Relaxed structures from a DFT study of N on O's site at the threading screw (c-type) dislocation in ZnO (P63mc)

They can include metastable forms and reference structures, such as a clean host or a free molecule. Learned potentials proposed many of the starting structures, and made any amorphous part.

The defect in the dipole's cell (NO335Zn336, charge -1), relaxed in r2SCAN:
672
Lattice="17.7143 -19.567 2.6031 20.9673 19.567 -2.603 0 0 10.4225" pbc="T T T"
O 27.642 12.12 -1.496
O 18.036 12.115 -1.387
O 16.446 14.881 -1.385
O 21.221 12.134 -1.259
O 24.436 12.132 -1.298
O 19.606 14.967 -1.154
O 22.831 14.953 -1.101
Zn 14.752 10.24 -1.039
Zn 27.693 10.23 -0.929
Zn 26.079 7.432 -0.797
Zn 16.393 7.485 -0.835
Zn 17.996 10.252 -0.778
Zn 16.369 13.006 -0.844
O 21.218 17.767 -0.845
Zn 19.607 7.449 -0.657
Zn 24.458 10.245 -0.72
Zn 21.221 10.252 -0.671
Zn 26.083 13.036 -0.707
Zn 17.992 4.659 -0.562
Zn 22.849 7.444 -0.643
Zn 22.836 13.046 -0.594
Zn 19.594 13.064 -0.64
Zn 24.495 4.634 -0.547
Zn 21.234 4.661 -0.47
Zn 17.945 15.86 -0.548
Zn 21.207 15.842 -0.407
Zn 19.629 1.887 -0.219
Zn 22.875 1.88 -0.215
O 32.3 1.926 -0.141
O 5.128 4.645 -0.103
Zn 17.942 -0.886 0.117
Zn 24.442 -0.886 0.137
Zn 1.867 0.897 0.09
Zn 5.11 0.884 0.101
Zn 37.29 0.897 0.112
O 8.303 4.766 0.101
Zn 14.599 -0.885 0.202
Zn 8.311 0.84 0.203
Zn 33.952 0.913 0.18
O 9.769 2.12 0.188
O 34.042 4.672 0.17
Zn 27.636 -0.909 0.251
O 9.99 7.449 0.44
Zn 16.347 -3.657 0.533
Zn 6.725 3.658 0.512
O 11.453 -4.641 0.623
Zn 26.054 -3.687 0.576
O 11.646 4.641 0.624
O 30.787 4.634 0.638
O 11.593 10.248 0.592
O 30.98 -4.678 0.723
Zn 11.541 1.537 0.77
Zn 32.47 3.623 0.846
O 13.213 7.462 0.81
Zn 13.128 -3.587 0.868
Zn 30.762 -1.614 0.916
Zn 9.828 3.916 0.943
Zn 8.278 6.571 0.875
O 29.228 7.442 0.871
O 14.808 10.271 0.942
Zn 27.585 -6.625 0.978
O 27.623 10.24 1.05
O 8.275 -4.616 1.093
Zn 29.123 -4.035 1.054
O 13.446 1.994 1.101
O 27.628 4.585 1.118
O 16.425 7.471 1.144
O 16.396 13.11 1.136
Zn 11.559 -6.5 1.241
O 32.763 -1.994 1.194
O 9.955 -1.717 1.21
O 29.417 1.599 1.228
O 14.834 4.697 1.159
Zn 11.538 6.522 1.24
O 26.026 7.43 1.18
O 18.015 10.287 1.202
Zn 30.899 6.468 1.29
O 19.61 7.445 1.323
O 22.822 7.444 1.338
O 21.215 10.272 1.308
O 24.424 10.268 1.259
O 19.608 13.105 1.34
O 26.031 13.086 1.275
Zn 9.941 -9.331 1.364
Zn 30.865 -6.538 1.362
O 5.092 -4.618 1.405
Zn 29.311 3.578 1.445
O 17.994 4.613 1.418
O 24.438 4.614 1.439
Zn 13.137 9.337 1.411
O 22.819 13.086 1.385
O 17.982 15.923 1.434
Zn 9.967 -3.696 1.514
O 21.214 4.622 1.512
Zn 29.293 9.293 1.511
Zn 8.342 -6.52 1.61
O 6.709 -1.815 1.586
O 26.058 1.803 1.632
Zn 14.736 12.139 1.575
O 21.208 15.894 1.572
O 3.491 -1.812 1.741
O 35.695 -1.761 1.703
O 16.356 1.772 1.684
Zn 13.149 3.826 1.676
Zn 27.697 6.471 1.658
Zn 14.755 6.588 1.677
Zn 16.366 9.352 1.726
Zn 27.657 12.07 1.742
Zn 32.474 -3.818 1.751
O 19.594 1.809 1.764
O 22.837 1.811 1.771
Zn 26.06 9.293 1.789
Zn 16.304 14.963 1.834
Zn 17.975 6.522 1.921
Zn 24.458 6.514 1.944
Zn 19.591 9.329 1.904
Zn 22.83 9.322 1.929
Zn 17.963 12.15 1.851
Zn 24.444 12.116 1.933
Zn 6.751 -3.749 2.007
Zn 16.34 3.725 2.015
Zn 26.102 3.73 2.033
Zn 21.216 6.527 2.017
Zn 21.199 12.128 1.97
O 17.925 -0.989 2.101
O 21.198 -0.976 2.093
O 24.459 -0.982 2.13
O 1.872 0.981 2.072
O 5.135 0.979 2.089
O 37.284 1 2.093
Zn 19.558 14.938 2.075
Zn 22.817 14.91 2.129
Zn 3.495 -3.739 2.172
O 14.563 -1.047 2.236
O 8.357 1.007 2.204
O 33.92 1.066 2.203
Zn 19.592 3.737 2.194
Zn 22.845 3.735 2.198
O 27.684 -1.042 2.263
Zn 8.259 -0.932 2.287
Zn 33.967 -0.946 2.327
Zn 11.062 -0.649 2.271
Zn 27.616 0.899 2.285
Zn 14.638 0.96 2.304
O 19.591 -14.914 2.432
O 22.827 -3.75 2.405
O 19.575 -3.748 2.38
Zn 5.116 -0.963 2.445
Zn 30.361 0.538 2.43
Zn 21.184 17.694 2.381
O 16.33 -14.903 2.502
O 16.322 -3.75 2.512
Zn 1.873 -0.95 2.485
Zn 37.303 -0.939 2.475
Zn 17.97 0.95 2.473
Zn 21.222 0.956 2.503
Zn 24.473 0.963 2.485
O 6.753 3.75 2.502
O 17.968 -12.125 2.623
O 21.211 -12.122 2.606
O 19.588 -9.322 2.644
O 17.965 -6.524 2.618
O 21.202 -6.525 2.569
O 26.077 -3.768 2.569
O 24.423 -12.091 2.736
O 22.817 -9.312 2.686
O 24.448 -6.541 2.676
O 11.546 1.113 2.712
O 14.724 -12.104 2.797
O 16.354 -9.331 2.752
O 14.722 -6.569 2.819
Zn 19.572 -1.824 2.815
Zn 22.827 -1.821 2.835
Zn 3.497 1.824 2.804
O 32.437 3.833 2.831
O 26.065 -9.352 2.884
O 13.077 -3.797 2.857
Zn 16.297 -1.804 2.867
O 30.848 -1.21 2.862
Zn 6.718 1.819 2.922
Zn 35.651 1.824 2.853
O 9.951 3.844 2.895
O 8.348 6.561 2.851
Zn 17.967 -15.88 2.995
Zn 21.203 -15.893 2.993
O 13.096 -9.317 3.006
O 27.664 -6.589 2.952
O 29.265 -3.909 2.998
Zn 26.038 -1.826 2.976
O 9.987 9.313 3.042
Zn 14.737 -15.883 3.14
O 11.461 -12.115 3.092
Zn 17.976 -4.617 3.133
Zn 21.2 -4.619 3.079
Zn 5.099 4.627 3.118
Zn 19.592 -13.086 3.18
Zn 22.806 -13.092 3.24
Zn 19.594 -7.441 3.238
O 11.484 -6.508 3.222
Zn 24.419 -4.628 3.171
Zn 9.821 1.913 3.232
O 11.6 6.492 3.223
Zn 16.366 -13.082 3.271
Zn 17.991 -10.273 3.3
Zn 21.199 -10.265 3.273
O 9.873 -9.314 3.343
Zn 22.801 -7.43 3.274
O 30.922 -6.509 3.343
Zn 14.775 -4.673 3.326
Zn 29.082 -1.98 3.335
Zn 34.126 4.686 3.344
O 30.837 6.51 3.275
Zn 24.391 -10.243 3.405
Zn 16.391 -7.456 3.353
Zn 13.196 -1.936 3.423
Zn 32.575 1.974 3.394
Zn 8.254 4.676 3.407
O 13.202 9.293 3.391
Zn 13.139 -13.064 3.497
Zn 14.765 -10.254 3.475
Zn 25.992 -7.473 3.473
Zn 27.552 -4.698 3.505
O 9.762 -3.842 3.483
O 29.098 3.799 3.452
O 29.238 9.311 3.493
Zn 13.16 -7.455 3.643
O 8.242 -6.551 3.59
O 13.143 3.585 3.644
O 27.601 6.542 3.641
O 14.806 12.118 3.553
Zn 27.638 -10.246 3.667
O 32.471 -3.61 3.727
O 14.787 6.461 3.651
Zn 9.923 7.445 3.659
O 16.403 9.294 3.703
O 27.624 12.105 3.722
Zn 11.542 -10.274 3.773
Zn 29.24 -7.437 3.784
Zn 11.541 -4.627 3.821
Zn 30.861 4.598 3.802
O 26.014 9.318 3.768
Zn 11.535 10.262 3.828
O 18.003 12.131 3.829
O 16.403 14.965 3.812
Zn 11.476 4.639 3.877
O 17.997 6.471 3.899
O 24.415 6.474 3.926
O 19.607 9.302 3.882
O 22.818 9.306 3.908
O 24.429 12.141 3.912
Zn 9.942 -7.466 4.003
Zn 30.799 -4.642 3.987
O 6.673 -3.654 3.997
O 11.344 -1.385 3.982
O 30.731 1.445 4.011
O 16.373 3.65 3.993
O 26.012 3.634 4.024
O 21.208 6.488 3.996
O 21.214 12.13 3.951
Zn 13.121 7.444 4.057
Zn 29.298 7.431 4.093
O 19.603 14.954 4.059
O 22.832 14.953 4.11
O 3.459 -3.678 4.152
O 19.591 3.681 4.172
O 22.806 3.677 4.177
Zn 14.743 10.255 4.172
O 8.179 -0.799 4.267
O 33.965 -0.827 4.322
O 14.619 0.843 4.304
O 27.531 0.788 4.276
Zn 27.681 10.218 4.292
Zn 16.343 13.072 4.348
Zn 8.266 -4.772 4.374
Zn 9.555 -2.151 4.36
Zn 32.126 -1.74 4.421
O 5.058 -0.883 4.424
O 17.942 0.895 4.449
Zn 12.78 1.727 4.361
Zn 28.89 2.149 4.412
Zn 14.691 4.614 4.351
Zn 27.623 4.734 4.378
Zn 16.348 7.441 4.372
Zn 26.049 7.462 4.418
Zn 17.969 10.255 4.428
O 21.223 17.757 4.363
O 1.848 -0.893 4.464
O 37.284 -0.884 4.452
O 21.191 0.898 4.482
O 24.408 0.881 4.465
Zn 21.207 10.248 4.541
Zn 24.444 10.256 4.492
Zn 26.076 13.046 4.506
Zn 5.094 -4.662 4.631
Zn 19.583 7.448 4.551
Zn 22.831 7.447 4.571
Zn 22.827 13.047 4.619
Zn 19.583 13.051 4.571
Zn 17.943 4.645 4.651
Zn 24.454 4.642 4.669
Zn 21.204 4.661 4.741
Zn 17.951 15.837 4.676
O 19.599 -1.868 4.796
O 22.858 -1.873 4.816
Zn 35.587 -1.843 4.838
O 3.537 1.873 4.784
Zn 16.25 1.859 4.812
O 35.75 1.9 4.833
Zn 21.206 15.834 4.803
Zn 6.672 -1.88 4.907
O 16.354 -1.87 4.856
O 6.827 1.858 4.907
O 17.963 -15.803 4.975
O 21.216 -15.818 4.974
Zn 3.462 -1.885 4.978
O 26.145 -1.86 4.956
Zn 19.564 1.881 4.985
Zn 22.817 1.882 5.006
Zn 26.043 1.859 4.964
O 14.711 -15.793 5.117
O 17.97 -4.641 5.112
O 21.224 -4.644 5.059
O 5.161 4.64 5.101
O 16.351 -13.025 5.249
O 19.6 -13.034 5.159
O 22.836 -13.034 5.221
O 19.6 -7.438 5.216
O 24.489 -4.646 5.154
O 29.422 -1.899 5.244
O 10.151 1.878 5.163
O 17.989 -10.25 5.277
O 21.22 -10.235 5.252
O 16.384 -7.473 5.33
O 22.845 -7.431 5.253
O 14.791 -4.765 5.305
Zn 17.986 -0.883 5.323
Zn 21.23 -0.892 5.321
Zn 1.903 0.898 5.299
Zn 5.157 0.886 5.317
Zn 37.355 0.898 5.315
O 32.776 2.189 5.342
O 34.161 4.817 5.32
Zn 17.957 -17.729 5.404
O 24.449 -10.231 5.381
O 26.081 -7.459 5.447
O 13.326 -2.119 5.398
Zn 24.485 -0.885 5.364
Zn 14.784 -0.841 5.418
Zn 8.499 0.879 5.407
Zn 34.173 0.864 5.402
O 8.414 4.647 5.377
O 13.113 -12.973 5.47
O 14.735 -10.215 5.452
O 27.728 -4.666 5.469
Zn 27.808 -0.836 5.505
O 13.099 -7.448 5.626
Zn 19.607 -3.669 5.614
Zn 22.845 -3.672 5.635
O 10.006 7.445 5.638
Zn 16.361 -14.938 5.746
Zn 19.592 -14.939 5.664
Zn 16.369 -3.659 5.723
Zn 6.747 3.657 5.742
Zn 21.205 -12.117 5.838
O 11.49 -10.248 5.754
O 29.331 -7.46 5.764
Zn 17.999 -6.473 5.844
Zn 21.215 -6.471 5.803
O 11.445 -4.639 5.819
Zn 26.074 -3.641 5.811
O 11.636 4.643 5.85
O 30.778 4.651 5.802
O 11.597 10.255 5.807
Zn 17.994 -12.132 5.857
Zn 19.603 -9.296 5.877
Zn 22.811 -9.282 5.924
Zn 24.441 -6.466 5.914
Zn 30.962 1.544 5.927
Zn 14.781 -12.104 6.015
Zn 24.397 -12.101 5.984
Zn 16.404 -9.326 5.986
O 9.873 -7.457 5.986
O 30.95 -4.639 5.958
Zn 11.552 -1.542 5.976
O 13.202 7.448 6.034
Zn 26.034 -9.309 6.117
Zn 14.81 -6.575 6.069
Zn 13.264 -3.919 6.145
Zn 9.963 3.582 6.086
Zn 32.602 3.961 6.118
Zn 8.334 6.492 6.068
O 29.217 7.473 6.075
O 14.804 10.27 6.15
Zn 13.157 -9.327 6.234
Zn 27.653 -6.493 6.172
Zn 29.264 -3.567 6.194
Zn 11.543 -12.138 6.328
O 8.254 -4.694 6.349
O 9.647 -1.994 6.303
O 28.998 1.957 6.339
O 14.812 4.617 6.324
O 27.582 4.697 6.345
O 16.407 7.449 6.348
O 27.636 10.286 6.271
O 16.415 13.091 6.329
Zn 11.548 -6.525 6.424
O 13.138 1.716 6.431
O 26.008 7.477 6.394
O 18.013 10.271 6.406
O 32.466 -1.705 6.473
Zn 11.525 6.498 6.476
Zn 30.887 6.501 6.49
O 19.611 7.443 6.531
O 22.824 7.446 6.55
O 21.218 10.271 6.52
O 24.422 10.287 6.47
O 26.046 13.104 6.486
Zn 9.943 -9.338 6.571
Zn 30.842 -6.484 6.592
O 5.09 -4.608 6.611
O 17.995 4.621 6.635
O 24.444 4.611 6.648
Zn 13.139 9.327 6.617
O 19.616 13.098 6.55
O 22.826 13.091 6.597
Zn 13.121 3.693 6.74
O 21.223 4.621 6.722
Zn 29.299 9.321 6.729
O 18.011 15.931 6.661
Zn 32.426 -3.669 6.837
O 35.717 -1.806 6.834
O 16.387 1.816 6.81
Zn 14.743 6.517 6.848
Zn 14.742 12.143 6.768
O 21.229 15.894 6.782
Zn 8.33 -6.589 6.859
Zn 9.94 -3.83 6.872
O 6.736 -1.772 6.881
O 26.115 1.76 6.932
Zn 29.278 3.8 6.888
Zn 27.675 6.559 6.921
Zn 16.359 9.333 6.925
O 3.498 -1.808 6.96
O 19.607 1.814 6.968
O 22.855 1.805 6.987
Zn 26.065 9.339 7.008
Zn 17.972 6.531 7.129
Zn 19.594 9.326 7.112
Zn 22.836 9.324 7.14
Zn 17.973 12.13 7.057
Zn 24.459 12.134 7.145
Zn 16.352 14.921 7.059
Zn 6.749 -3.727 7.208
Zn 16.34 3.748 7.236
Zn 26.114 3.709 7.244
Zn 21.218 6.526 7.227
Zn 24.462 6.513 7.156
Zn 21.21 12.127 7.183
O 17.962 -0.978 7.311
O 21.227 -0.976 7.304
O 24.495 -0.993 7.344
O 1.911 0.976 7.282
O 5.174 0.988 7.301
O 37.36 0.985 7.301
Zn 19.586 14.927 7.288
Zn 22.842 14.916 7.34
O 18.002 -17.68 7.383
Zn 3.496 -3.737 7.39
O 14.737 -1.008 7.42
O 8.534 1.044 7.442
O 34.205 1.015 7.387
Zn 19.598 3.74 7.398
Zn 22.855 3.731 7.414
Zn 8.455 -0.963 7.507
O 27.841 -1.032 7.501
Zn 34.147 -0.924 7.529
Zn 12.038 0.64 7.487
Zn 14.84 0.928 7.508
O 19.614 -14.913 7.643
O 22.848 -3.755 7.614
O 19.597 -3.743 7.594
Zn 31.353 -0.701 7.61
Zn 21.235 17.694 7.595
O 16.359 -14.899 7.725
O 16.342 -3.748 7.714
Zn 1.874 -0.953 7.696
Zn 5.125 -0.952 7.67
Zn 37.307 -0.953 7.673
Zn 17.984 0.964 7.669
Zn 21.235 0.957 7.713
Zn 24.506 0.953 7.71
Zn 27.903 1.008 7.692
O 6.77 3.747 7.721
O 17.986 -12.12 7.835
O 21.231 -12.126 7.817
O 17.98 -6.523 7.824
O 21.217 -6.53 7.781
O 26.098 -3.75 7.784
O 31.116 1.184 7.763
O 19.602 -9.323 7.855
O 22.838 -9.323 7.901
O 24.461 -6.532 7.89
O 11.546 -1.12 7.92
O 14.767 -12.05 7.993
O 24.468 -12.129 7.958
O 16.374 -9.313 7.963
O 14.743 -6.557 8.046
Zn 19.605 -1.818 8.03
Zn 22.861 -1.825 8.046
Zn 3.533 1.828 8.012
O 8.362 6.561 8.044
O 26.078 -9.345 8.092
O 27.695 -6.563 8.142
O 13.139 -3.845 8.098
Zn 16.379 -1.818 8.14
Zn 26.142 -1.785 8.136
Zn 6.802 1.8 8.072
Zn 35.798 1.849 8.137
O 10.014 3.789 8.075
O 32.526 3.929 8.079
Zn 17.99 -15.881 8.208
Zn 21.227 -15.891 8.202
O 13.1 -9.304 8.215
O 29.335 -3.742 8.175
Zn 14.745 -15.891 8.325
O 11.471 -12.096 8.313
Zn 17.998 -4.619 8.333
Zn 21.222 -4.622 8.29
Zn 32.767 2.006 8.316
Zn 5.117 4.615 8.34
O 9.981 9.301 8.253
Zn 19.608 -13.085 8.392
Zn 19.607 -7.442 8.448
O 11.483 -6.489 8.408
Zn 24.451 -4.614 8.393
Zn 13.274 -1.917 8.444
Zn 16.378 -13.074 8.473
Zn 22.825 -13.097 8.453
Zn 18.003 -10.271 8.513
Zn 21.213 -10.267 8.484
Zn 22.821 -7.436 8.483
Zn 8.316 4.664 8.543
O 11.599 6.5 8.457
O 30.853 6.517 8.468
Zn 24.419 -10.265 8.606
O 9.874 -9.284 8.553
Zn 16.415 -7.449 8.579
O 30.918 -6.479 8.573
Zn 14.838 -4.675 8.611
Zn 27.648 -4.644 8.63
Zn 9.9 1.927 8.635
Zn 34.215 4.721 8.621
O 13.207 9.299 8.597
Zn 13.195 -12.966 8.728
Zn 14.783 -10.215 8.691
Zn 26.027 -7.453 8.663
Zn 29.253 -1.852 8.747
O 13.325 3.836 8.71
O 29.243 9.299 8.707
O 14.828 12.093 8.748
Zn 13.161 -7.439 8.843
O 8.294 -6.456 8.834
O 32.575 -3.662 8.823
O 9.944 -3.585 8.841
O 29.263 3.696 8.8
O 14.84 6.546 8.829
Zn 27.644 -10.255 8.873
O 27.628 6.483 8.892
Zn 9.921 7.437 8.879
O 16.427 9.319 8.904
Zn 11.542 -10.248 8.987
Zn 29.244 -7.427 9.001
Zn 11.545 4.617 9.048
O 26.03 9.303 8.985
Zn 11.533 10.237 9.035
Zn 11.611 -4.64 9.073
Zn 30.927 4.608 9.066
O 18.018 6.48 9.11
O 24.428 6.47 9.135
O 19.626 9.298 9.092
O 22.828 9.304 9.119
Zn 9.96 -7.442 9.236
Zn 30.85 -4.583 9.152
O 6.711 -3.647 9.187
O 11.749 1.373 9.2
O 26.042 3.637 9.224
O 16.412 3.652 9.226
O 21.225 6.486 9.205
Zn 13.138 7.448 9.249
Zn 29.312 7.412 9.313
O 3.488 -3.676 9.369
O 19.623 3.681 9.378
O 22.833 3.679 9.391
Zn 8.394 -4.614 9.542
N 30.875 -0.886 9.467
O 8.471 -0.842 9.507
O 34.226 -0.768 9.511
O 14.915 0.795 9.488
Zn 6.731 -7.435 9.553
Zn 10.31 -1.729 9.563
O 5.148 -0.893 9.647
O 27.735 0.745 9.626
O 18.033 0.884 9.648
Zn 13.537 2.143 9.579
Zn 27.75 4.591 9.556
Zn 14.819 4.763 9.606
Zn 32.636 -1.882 9.663
O 1.895 -0.894 9.675
O 37.352 -0.875 9.653
O 21.239 0.897 9.692
O 24.47 0.886 9.686
Zn 5.141 -4.641 9.844
Zn 30.418 1.066 9.837
Zn 6.841 -1.86 10.011
O 19.564 -1.867 10.011
O 22.818 -1.879 10.026
Zn 26.2 1.835 10.044
O 3.498 1.873 9.993
O 16.272 -1.857 10.124
O 26.033 -1.926 10.12
Zn 35.714 -1.856 10.149
O 6.742 1.871 10.061
Zn 16.42 1.876 10.133
O 35.634 1.891 10.119
O 17.988 -15.806 10.19
O 21.232 -15.816 10.182
Zn 3.526 -1.877 10.18
O 14.746 -15.788 10.319
O 17.938 -4.634 10.316
O 21.198 -4.646 10.27
O 19.6 -13.028 10.37
O 22.832 -13.048 10.432
O 19.578 -7.432 10.427
O 24.444 -4.672 10.372
O 12.945 -1.879 10.375
O 16.36 -13.009 10.455
O 17.973 -10.229 10.491
O 21.207 -10.239 10.463
O 22.818 -7.444 10.461
Zn 21.201 -0.891 10.531
Zn 18.012 -17.731 10.624
O 24.427 -10.258 10.582
O 26.025 -7.527 10.639
O 16.342 -7.425 10.555
O 27.595 -4.849 10.6
O 14.681 -4.644 10.58
O 13.145 -12.955 10.703
O 14.735 -10.196 10.668
O 29.016 -2.286 10.715
O 13.084 -7.435 10.823
Zn 19.584 -3.67 10.823
Zn 22.821 -3.675 10.845
Zn 16.394 -14.918 10.94
Zn 19.612 -14.933 10.874
Zn 21.209 -12.12 11.049
O 11.492 -10.235 10.964
O 29.32 -7.478 10.985
Zn 21.2 -6.473 11.012
Zn 18 -12.115 11.066
Zn 19.598 -9.29 11.088
Zn 22.803 -9.293 11.13
Zn 17.984 -6.463 11.062
Zn 24.42 -6.49 11.115
Zn 14.808 -12.076 11.243
Zn 24.403 -12.127 11.181
Zn 16.393 -9.286 11.2
O 9.883 -7.445 11.213
Zn 26.008 -9.36 11.327
Zn 14.754 -6.49 11.266
Zn 13.155 -9.304 11.447
Zn 11.549 -12.126 11.531
O 17.953 -17.685 12.606
